Relaxed structures from a DFT study of gaseous SbH2(SH); name: dihydrido(sulfanyl)antimony

They can include metastable forms and fragments. An ion may have rearranged or come apart. Learned potentials proposed many of the starting structures.

The neutral form of SbH2(SH) (3 H, 1 S and 1 Sb atoms, singlet), relaxed in ωB97X-D3(BJ):
5
pbc="F F F"
Sb -0.117 0.353 0.868
H -0.209 -1.265 1.386
H -1.778 0.374 0.502
S 0.569 -0.193 -1.371
H 1.536 0.731 -1.385

The cation of SbH2(SH) (3 H, 1 S and 1 Sb atoms, charge +1, doublet), relaxed in ωB97X-D3(BJ):
5
pbc="F F F"
Sb -0.237 -0.142 0.834
H -0.881 -1.691 0.811
H -1.463 0.903 0.347
S 1.311 -0.2 -0.898
H 1.27 1.131 -1.095

The anion of SbH2(SH) (3 H, 1 S and 1 Sb atoms, charge -1, doublet), relaxed in ωB97X-D3(BJ):
5
pbc="F F F"
Sb -0.125 0.458 1.131
H -0.175 -1.211 1.475
H -1.755 0.476 0.626
S 0.618 -0.39 -1.585
H 1.437 0.667 -1.648

The neutral form of SbH(SH) (2 H, 1 S and 1 Sb atoms, doublet), relaxed in ωB97X-D3(BJ):
4
pbc="F F F"
Sb 0.786 -0.284 -0.89
H -0.486 0.08 -1.961
S -0.625 0.222 0.969
H 0.324 -0.018 1.883

The cation of SbH(SH) (2 H, 1 S and 1 Sb atoms, charge +1, singlet), relaxed in ωB97X-D3(BJ):
4
pbc="F F F"
Sb 0.727 -0.239 -0.891
H -0.595 0.107 -1.901
S -0.555 0.188 0.95
H 0.423 -0.056 1.842

The anion of SbH(SH) (2 H, 1 S and 1 Sb atoms, charge -1, singlet), relaxed in ωB97X-D3(BJ):
4
pbc="F F F"
Sb 0.71 -0.728 -0.924
H -0.261 0.329 -1.878
S -0.557 -0.329 1.158
H 0.109 0.727 1.644
